Relaxed structures: P63mc InN(10-10) on Pnma CaSnO3(010)

3 cells of InN(10-10) on 2 of CaSnO3(010), with [0001] along [100]; the film is strained by +3.8% and −0.7% in the plane and −1.6% along its normal. The learned potential PET-MAD placed the film on the substrate, for up to three pairs of terminations. DFT then relaxed up to 6 Å on each side of the interface, with the rest of the substrate held and the rest of the film rigid, and the same atoms of each slab alone.

The interface (20 Ca, 48 In, 48 N, 60 O and 20 Sn atoms), relaxed in r2SCAN+rVV10:
196
Lattice="0 5.6828 0 -11.0202 0 0 0 0 56" pbc="T T F"
O -7.794 2.615 7.036
O -2.284 2.615 7.036
O -5.982 5.455 7.037
O -0.472 5.455 7.037
Ca -8.137 0.353 7.225
Ca -2.627 0.353 7.225
Ca -5.636 3.196 7.226
Ca -0.126 3.196 7.226
O -9.982 1.751 8.602
O -4.472 1.751 8.602
O -9.302 4.591 8.602
O -3.792 4.591 8.602
Sn -11.002 0.011 8.994
Sn -5.492 0.011 8.994
Sn -8.282 2.852 8.993
Sn -2.772 2.852 8.993
O -7.216 1.102 9.414
O -1.706 1.102 9.414
O -6.557 3.944 9.415
O -1.047 3.944 9.415
O -10.449 0.222 10.968
O -4.939 0.222 10.968
Ca -5.581 2.531 10.982
Ca -0.071 2.531 10.982
O -8.836 3.063 10.968
O -3.326 3.063 10.968
Ca -8.195 5.372 10.982
Ca -2.684 5.372 10.982
O -7.179 1.141 12.511
O -1.668 1.141 12.511
O -6.597 3.982 12.511
O -1.087 3.982 12.511
Sn -5.51 0 12.936
Sn 0 0 12.936
Sn -8.265 2.841 12.936
Sn -2.755 2.841 12.936
O -9.934 1.7 13.362
O -4.423 1.7 13.362
O -9.352 4.542 13.362
O -3.842 4.542 13.362
Ca -8.342 0.306 14.907
Ca -2.832 0.306 14.907
O -7.695 2.624 14.907
O -2.185 2.624 14.907
Ca -10.943 3.147 14.907
Ca -5.433 3.147 14.907
O -6.08 5.465 14.907
O -0.57 5.465 14.907
O -9.934 1.7 16.453
O -4.423 1.7 16.453
O -9.352 4.542 16.453
O -3.842 4.542 16.453
Sn -5.51 0 16.879
Sn 0 0 16.879
Sn -8.265 2.841 16.879
Sn -2.755 2.841 16.879
O -7.179 1.141 17.304
O -1.668 1.141 17.304
O -6.597 3.982 17.304
O -1.087 3.982 17.304
O -10.45 0.218 18.85
O -4.94 0.218 18.85
Ca -5.588 2.535 18.85
Ca -0.077 2.535 18.85
O -8.835 3.059 18.85
O -3.325 3.059 18.85
Ca -8.188 5.377 18.85
Ca -2.678 5.377 18.85
O -7.18 1.149 20.36
O -1.678 1.149 20.434
O -6.612 3.958 20.398
O -1.117 4.003 20.353
Sn -8.289 2.811 20.84
Sn -2.761 2.86 20.844
Sn -5.515 5.681 20.774
Sn -0.001 5.667 20.8
O -4.436 1.706 21.195
O -9.958 1.688 21.273
O -9.368 4.509 21.276
O -3.873 4.547 21.303
Ca -5.513 3.115 22.693
O -6.144 5.434 22.673
O -0.551 5.445 22.747
Ca -2.803 0.338 22.842
O -7.726 2.548 22.844
Ca -8.412 0.231 22.866
O -2.256 2.752 22.852
Ca -10.947 3.125 22.931
O -4.452 1.656 24.137
O -9.832 1.604 24.34
Sn -5.57 0.045 24.542
O -9.425 4.446 24.508
Sn -0.073 0.096 24.664
O -3.823 4.69 24.73
Sn -8.172 2.745 24.889
Sn -2.834 2.798 24.89
O -1.766 1.103 24.982
O -6.475 3.957 24.979
O -7.29 0.832 25.15
O -1.104 4.085 25.21
In -7.629 4.996 26.84
N -3.729 2.687 26.871
N -7.789 2.824 26.999
In -3.814 4.826 27.029
In -0.311 4.505 27.297
N -0.237 2.481 27.427
In -5.772 2.13 27.629
N -5.71 5.614 27.716
N -9.444 5.467 27.888
In -9.409 1.932 28.073
In -2.093 1.883 28.055
N -2.096 5.437 28.052
N -5.746 2.687 29.785
In -5.757 4.871 29.848
In -9.393 4.806 29.982
N -2.131 2.634 30.1
N -9.379 2.657 30.114
In -2.113 4.786 30.093
In -7.515 2.013 30.919
In -3.992 2.002 30.922
In -0.242 1.986 30.934
N -7.546 5.516 30.885
N -3.982 5.511 30.914
N -0.226 5.491 30.91
N -7.593 2.667 32.984
N -3.92 2.667 32.984
N -0.246 2.667 32.984
In -7.593 4.839 32.971
In -3.92 4.839 32.971
In -0.246 4.839 32.971
In -9.43 1.997 33.943
In -5.757 1.997 33.943
In -2.083 1.997 33.943
N -9.43 5.507 33.929
N -5.756 5.507 33.929
N -2.083 5.507 33.929
N -9.43 2.667 36.002
N -5.756 2.667 36.002
N -2.083 2.667 36.002
In -9.43 4.839 35.988
In -5.757 4.839 35.988
In -2.083 4.839 35.988
N -7.593 5.507 36.946
N -3.92 5.507 36.946
N -0.246 5.507 36.946
In -7.593 1.997 36.961
In -3.92 1.997 36.961
In -0.246 1.997 36.961
N -7.593 2.667 39.019
N -3.92 2.667 39.019
N -0.246 2.667 39.019
In -7.593 4.839 39.005
In -3.92 4.839 39.005
In -0.246 4.839 39.005
In -9.43 1.997 39.978
In -5.757 1.997 39.978
In -2.083 1.997 39.978
N -9.43 5.507 39.964
N -5.756 5.507 39.964
N -2.083 5.507 39.964
N -9.43 2.667 42.036
N -5.756 2.667 42.036
N -2.083 2.667 42.036
In -9.43 4.839 42.022
In -5.757 4.839 42.022
In -2.083 4.839 42.022
In -7.593 1.997 42.995
In -3.92 1.997 42.995
In -0.246 1.997 42.995
N -7.593 5.507 42.981
N -3.92 5.507 42.981
N -0.246 5.507 42.981
N -7.595 2.674 45.058
N -3.922 2.674 45.058
N -0.248 2.674 45.058
In -7.594 4.854 45.05
In -3.921 4.854 45.05
In -0.247 4.854 45.05
In -9.431 1.981 45.95
In -5.758 1.981 45.95
In -2.084 1.981 45.95
N -9.431 5.502 45.992
N -5.757 5.502 45.992
N -2.084 5.502 45.992
N -9.432 2.692 48.068
N -5.758 2.692 48.068
N -2.085 2.692 48.068
In -9.431 4.859 48.125
In -5.757 4.859 48.125
In -2.084 4.859 48.125
In -7.596 1.847 48.729
In -3.922 1.847 48.729
In -0.249 1.847 48.729
N -7.595 5.501 48.961
N -3.921 5.501 48.961
N -0.248 5.501 48.961

The strained slab of P63mc InN(10-10) alone (48 In and 48 N atoms), relaxed in r2SCAN+rVV10:
96
Lattice="0 5.6828 0 -11.0202 0 0 0 0 35.84" pbc="T T F"
N -7.606 2.655 6.944
N -3.933 2.655 6.944
N -0.26 2.655 6.944
In -7.606 4.69 7.158
In -3.933 4.69 7.158
In -0.26 4.69 7.158
In -9.443 2.017 7.778
In -5.77 2.017 7.778
In -2.096 2.017 7.778
N -9.443 5.534 7.84
N -5.77 5.534 7.84
N -2.096 5.534 7.84
N -9.443 2.663 9.912
N -5.769 2.663 9.912
N -2.096 2.663 9.912
In -9.443 4.825 9.945
In -5.769 4.825 9.945
In -2.096 4.825 9.945
In -7.606 2.017 10.849
In -3.933 2.017 10.849
In -0.259 2.017 10.849
N -7.606 5.519 10.848
N -3.933 5.519 10.848
N -0.259 5.519 10.848
N -7.605 2.669 12.922
N -3.932 2.669 12.922
N -0.259 2.669 12.922
In -7.606 4.842 12.908
In -3.932 4.842 12.908
In -0.259 4.842 12.908
In -9.442 2 13.881
In -5.769 2 13.881
In -2.095 2 13.881
N -9.442 5.509 13.867
N -5.769 5.509 13.867
N -2.095 5.509 13.867
N -9.442 2.669 15.939
N -5.769 2.669 15.939
N -2.095 2.669 15.939
In -9.442 4.842 15.925
In -5.769 4.842 15.925
In -2.095 4.842 15.925
In -7.606 2 16.898
In -3.932 2 16.898
In -0.259 2 16.898
N -7.605 5.509 16.884
N -3.932 5.509 16.884
N -0.259 5.509 16.884
In -7.606 4.842 18.942
In -3.932 4.842 18.942
In -0.259 4.842 18.942
N -7.605 2.669 18.956
N -3.932 2.669 18.956
N -0.259 2.669 18.956
In -9.442 2 19.915
In -5.769 2 19.915
In -2.095 2 19.915
N -9.442 5.509 19.901
N -5.769 5.509 19.901
N -2.095 5.509 19.901
N -9.442 2.669 21.974
N -5.769 2.669 21.974
N -2.095 2.669 21.974
In -9.442 4.842 21.96
In -5.769 4.842 21.96
In -2.095 4.842 21.96
In -7.606 2 22.933
In -3.932 2 22.933
In -0.259 2 22.933
N -7.605 5.509 22.918
N -3.932 5.509 22.918
N -0.259 5.509 22.918
N -7.607 2.676 24.995
N -3.934 2.676 24.995
N -0.261 2.676 24.995
In -7.606 4.856 24.988
In -3.933 4.856 24.988
In -0.259 4.856 24.988
In -9.444 1.984 25.888
In -5.77 1.984 25.888
In -2.097 1.984 25.888
N -9.443 5.504 25.93
N -5.769 5.504 25.93
N -2.096 5.504 25.93
N -9.444 2.695 28.005
N -5.771 2.695 28.005
N -2.097 2.695 28.005
In -9.443 4.862 28.062
In -5.769 4.862 28.062
In -2.096 4.862 28.062
In -7.608 1.849 28.667
In -3.934 1.849 28.667
In -0.261 1.849 28.667
N -7.607 5.503 28.898
N -3.933 5.503 28.898
N -0.26 5.503 28.898

The interface (20 Ca, 48 In, 48 N, 60 O and 20 Sn atoms), relaxed in r2SCAN+rVV10:
196
Lattice="0 5.6828 0 -11.0202 0 0 0 0 56" pbc="T T F"
O -7.252 1.106 6.814
O -1.742 1.106 6.814
O -6.525 3.949 6.813
O -1.015 3.949 6.813
Sn -5.601 0.029 7.225
Sn -0.091 0.029 7.225
Sn -8.173 2.871 7.224
Sn -2.663 2.871 7.224
O -9.847 1.613 7.563
O -4.337 1.613 7.563
O -9.438 4.454 7.564
O -3.928 4.454 7.564
Ca -8.367 0.288 9.096
Ca -2.856 0.288 9.096
Ca -10.919 3.129 9.096
Ca -5.409 3.129 9.096
O -7.688 2.624 9.178
O -2.178 2.624 9.178
O -6.087 5.465 9.179
O -0.577 5.465 9.179
O -9.93 1.69 10.682
O -4.42 1.69 10.682
O -9.357 4.531 10.683
O -3.847 4.531 10.683
Sn -8.265 2.835 11.137
Sn -2.755 2.835 11.137
Sn -5.51 5.676 11.138
Sn 0 5.676 11.138
O -7.179 1.141 11.56
O -1.668 1.141 11.56
O -6.597 3.982 11.56
O -1.087 3.982 11.56
O -10.45 0.218 13.106
O -4.94 0.218 13.106
Ca -5.588 2.535 13.106
Ca -0.077 2.535 13.106
O -8.835 3.059 13.106
O -3.325 3.059 13.106
Ca -8.188 5.377 13.106
Ca -2.678 5.377 13.106
O -7.179 1.141 14.652
O -1.668 1.141 14.652
O -6.597 3.982 14.652
O -1.087 3.982 14.652
Sn -5.51 0 15.078
Sn 0 0 15.078
Sn -8.265 2.841 15.078
Sn -2.755 2.841 15.078
O -9.934 1.7 15.503
O -4.423 1.7 15.503
O -9.352 4.542 15.503
O -3.842 4.542 15.503
Ca -8.342 0.306 17.049
Ca -2.832 0.306 17.049
O -7.695 2.624 17.049
O -2.185 2.624 17.049
Ca -10.943 3.147 17.049
Ca -5.433 3.147 17.049
O -6.08 5.465 17.049
O -0.57 5.465 17.049
O -9.934 1.7 18.595
O -4.423 1.7 18.595
O -9.352 4.542 18.595
O -3.842 4.542 18.595
Sn -5.51 0 19.02
Sn 0 0 19.02
Sn -8.265 2.841 19.02
Sn -2.755 2.841 19.02
O -7.179 1.141 19.446
O -1.668 1.141 19.446
O -6.597 3.982 19.446
O -1.087 3.982 19.446
O -3.332 3.066 20.94
O -10.442 0.213 21.034
O -4.947 0.228 20.954
Ca -5.593 2.542 20.972
Ca -0.053 2.524 20.954
O -8.822 3.057 21.03
Ca -8.188 5.367 21
Ca -2.664 5.38 21
O -1.638 1.178 22.546
O -1.03 3.91 22.515
O -7.22 1.115 22.591
O -6.587 3.958 22.551
Sn -5.487 0.02 22.898
Sn -2.764 2.843 22.888
Sn -10.984 0.013 23.034
Sn -8.262 2.839 23.053
O -4.455 1.766 23.207
O -3.76 4.586 23.179
O -9.905 1.71 23.538
O -9.319 4.527 23.542
Ca -0.252 3.194 24.684
Ca -5.363 3.253 24.662
Ca -2.866 0.273 24.809
O -0.726 5.358 24.831
O -5.727 5.465 24.855
Ca -7.952 0.257 24.972
O -2.564 2.718 25.012
O -7.539 2.668 25.052
N -3.298 0.429 27.147
In -3.199 2.548 27.14
In -7.138 2.538 27.208
N -7.134 0.436 27.26
N -10.609 0.494 27.425
In -10.63 2.495 27.781
N -5.159 3.285 27.824
In -5.201 5.496 27.896
In -1.489 5.503 28.09
N -1.5 3.342 28.173
N -8.79 3.348 28.284
In -8.823 5.49 28.322
In -5.153 2.622 30.019
N -5.158 0.448 30.066
N -1.516 0.464 30.211
In -8.776 2.625 30.345
In -1.551 2.627 30.263
N -8.819 0.476 30.375
N -10.689 3.309 31.129
N -6.906 3.315 31.124
N -3.393 3.314 31.111
In -6.923 5.493 31.146
In -3.369 5.498 31.115
In -10.709 5.489 31.159
N -10.671 0.468 33.205
N -6.998 0.468 33.205
N -3.324 0.468 33.205
In -10.671 2.64 33.191
In -6.998 2.64 33.191
In -3.324 2.64 33.191
N -8.834 3.308 34.15
N -5.161 3.308 34.15
N -1.487 3.308 34.15
In -8.834 5.481 34.164
In -5.161 5.481 34.164
In -1.488 5.481 34.164
N -8.834 0.468 36.222
N -5.161 0.468 36.222
N -1.488 0.468 36.222
In -8.834 2.64 36.209
In -5.161 2.64 36.209
In -1.488 2.64 36.209
N -10.671 3.308 37.167
N -6.998 3.308 37.167
N -3.324 3.308 37.167
In -10.671 5.481 37.181
In -6.998 5.481 37.181
In -3.324 5.481 37.181
N -10.671 0.468 39.24
N -6.998 0.468 39.24
N -3.324 0.468 39.24
In -10.671 2.64 39.226
In -6.998 2.64 39.226
In -3.324 2.64 39.226
N -8.834 3.308 40.184
N -5.161 3.308 40.184
N -1.487 3.308 40.184
In -8.834 5.481 40.199
In -5.161 5.481 40.199
In -1.488 5.481 40.199
In -8.834 2.64 42.243
In -5.161 2.64 42.243
In -1.488 2.64 42.243
N -8.834 0.468 42.257
N -5.161 0.468 42.257
N -1.488 0.468 42.257
N -10.671 3.308 43.202
N -6.998 3.308 43.202
N -3.324 3.308 43.202
In -10.671 5.481 43.216
In -6.998 5.481 43.216
In -3.324 5.481 43.216
N -10.673 0.475 45.279
N -7 0.475 45.279
N -3.326 0.475 45.279
In -10.672 2.655 45.271
In -6.998 2.655 45.271
In -3.325 2.655 45.271
N -8.835 3.303 46.213
N -5.162 3.303 46.213
N -1.488 3.303 46.213
In -8.836 5.465 46.171
In -5.162 5.465 46.171
In -1.489 5.465 46.171
N -8.836 0.494 48.288
N -5.163 0.494 48.288
N -1.49 0.494 48.288
In -8.835 2.66 48.345
In -5.162 2.66 48.345
In -1.488 2.66 48.345
In -10.674 5.33 48.95
In -7 5.33 48.95
In -3.327 5.33 48.95
N -10.672 3.302 49.181
N -6.999 3.302 49.181
N -3.326 3.302 49.181
